Relaxed structures: Pm-3m SrHg(110) on P-6m2 WC(10-10)

3 cells of SrHg(110) on 8 of WC(10-10), with [1-10] along [0001]; the film is strained by +1.5% and −1.9% in the plane and +0.6% along its normal. The learned potential PET-MAD placed the film on the substrate, for up to three pairs of terminations. DFT then relaxed up to 6 Å on each side of the interface, with the rest of the substrate held and the rest of the film rigid, and the same atoms of each slab alone.

The interface (40 C, 15 Hg, 15 Sr and 40 W atoms), relaxed in r2SCAN+rVV10:
110
Lattice="5.6658 0 0 0 11.6196 0 0 0 38.4" pbc="T T F"
W 2.83 0 7.097
W 5.663 0 7.097
W 2.83 2.905 7.097
W 5.663 2.905 7.097
W 2.83 5.809 7.097
W 5.663 5.809 7.097
W 2.83 8.714 7.097
W 5.663 8.714 7.097
C 1.413 1.452 7.824
C 4.246 1.452 7.824
C 1.413 4.357 7.824
C 4.246 4.357 7.824
C 1.413 7.262 7.824
C 4.246 7.262 7.824
C 1.413 10.167 7.824
C 4.246 10.167 7.824
W 2.831 1.453 9.528
W 5.664 1.453 9.528
W 2.831 4.357 9.528
W 5.664 4.357 9.528
W 2.831 7.262 9.528
W 5.664 7.262 9.528
W 2.831 10.167 9.528
W 5.664 10.167 9.528
C 1.411 0 10.385
C 4.244 0 10.385
C 1.411 2.905 10.385
C 4.244 2.905 10.385
C 1.411 5.81 10.385
C 4.244 5.81 10.385
C 1.411 8.715 10.385
C 4.244 8.715 10.385
W 0 0 12.059
W 2.833 0 12.059
W 0 2.905 12.059
W 2.833 2.905 12.059
W 0 5.81 12.059
W 2.833 5.81 12.059
W 0 8.715 12.059
W 2.833 8.715 12.059
C 1.416 1.453 12.897
C 4.249 1.453 12.897
C 1.416 4.357 12.897
C 4.249 4.357 12.897
C 1.416 7.262 12.897
C 4.249 7.262 12.897
C 1.416 10.167 12.897
C 4.249 10.167 12.897
W 0.001 1.454 14.572
W 2.834 1.451 14.579
W 0.001 4.357 14.573
W 2.833 4.357 14.577
W 0.001 7.261 14.572
W 2.834 7.264 14.579
W 0.001 10.167 14.571
W 2.834 10.167 14.581
C 1.423 -0.001 15.409
C 1.421 2.905 15.412
C 4.247 2.906 15.408
C 1.421 5.81 15.412
C 4.247 5.808 15.408
C 1.423 8.716 15.409
C 4.244 8.716 15.414
C 4.244 11.618 15.414
W 2.839 0.007 17.124
W 0.001 2.898 17.084
W 2.838 2.914 17.106
W 0.001 5.817 17.084
W 2.838 5.801 17.106
W 0.005 8.721 17.061
W 2.839 8.707 17.124
W 0.005 11.613 17.061
C 1.402 1.448 17.819
C 4.253 1.459 17.806
C 1.398 4.357 17.802
C 4.25 4.357 17.769
C 1.402 7.267 17.819
C 4.253 7.256 17.807
C 1.401 10.167 17.817
C 4.265 10.167 17.858
Hg 2.598 10.168 19.994
Sr 5.398 0.457 20.102
Hg 2.506 2.278 20.053
Sr 5.38 4.359 20.127
Hg 2.508 6.44 20.053
Sr 5.399 8.262 20.102
Sr 2.577 0.474 22.89
Sr 2.57 4.359 22.86
Sr 2.577 8.244 22.89
Hg 5.409 2.396 22.971
Hg 5.409 6.322 22.972
Hg 5.408 10.169 23.009
Sr 5.408 0.485 25.682
Hg 2.575 2.422 25.682
Sr 5.408 4.359 25.682
Hg 2.575 6.295 25.682
Sr 5.408 8.232 25.682
Hg 2.575 10.169 25.682
Sr 2.575 0.485 28.453
Hg 5.406 2.424 28.526
Sr 2.575 4.358 28.453
Hg 5.406 6.297 28.526
Sr 2.575 8.231 28.453
Hg 5.406 10.171 28.526
Hg 2.571 2.418 31.169
Hg 2.571 6.291 31.169
Hg 2.571 10.164 31.169
Sr 5.408 0.483 31.3
Sr 5.408 4.357 31.3
Sr 5.408 8.23 31.3

The strained slab of Pm-3m SrHg(110) alone (15 Hg and 15 Sr atoms), relaxed in r2SCAN+rVV10:
30
Lattice="5.6658 0 0 0 11.6196 0 0 0 25.6" pbc="T T F"
Sr 5.423 0.486 7.182
Sr 5.423 4.359 7.182
Sr 5.423 8.232 7.182
Hg 2.587 2.42 7.314
Hg 2.587 6.293 7.314
Hg 2.587 10.166 7.314
Sr 2.588 0.486 10.029
Hg 5.42 2.426 9.956
Sr 2.588 4.359 10.029
Hg 5.42 6.3 9.956
Sr 2.588 8.232 10.029
Hg 5.42 10.173 9.956
Sr 5.42 0.487 12.8
Hg 2.587 2.423 12.8
Sr 5.42 4.36 12.8
Hg 2.587 6.297 12.8
Sr 5.42 8.233 12.8
Hg 2.587 10.17 12.8
Sr 2.587 0.486 15.571
Hg 5.418 2.425 15.644
Sr 2.587 4.359 15.571
Hg 5.418 6.299 15.644
Sr 2.587 8.232 15.571
Hg 5.418 10.172 15.644
Hg 2.583 2.419 18.287
Hg 2.583 6.292 18.287
Hg 2.583 10.165 18.287
Sr 5.42 0.485 18.418
Sr 5.42 4.358 18.418
Sr 5.42 8.231 18.418
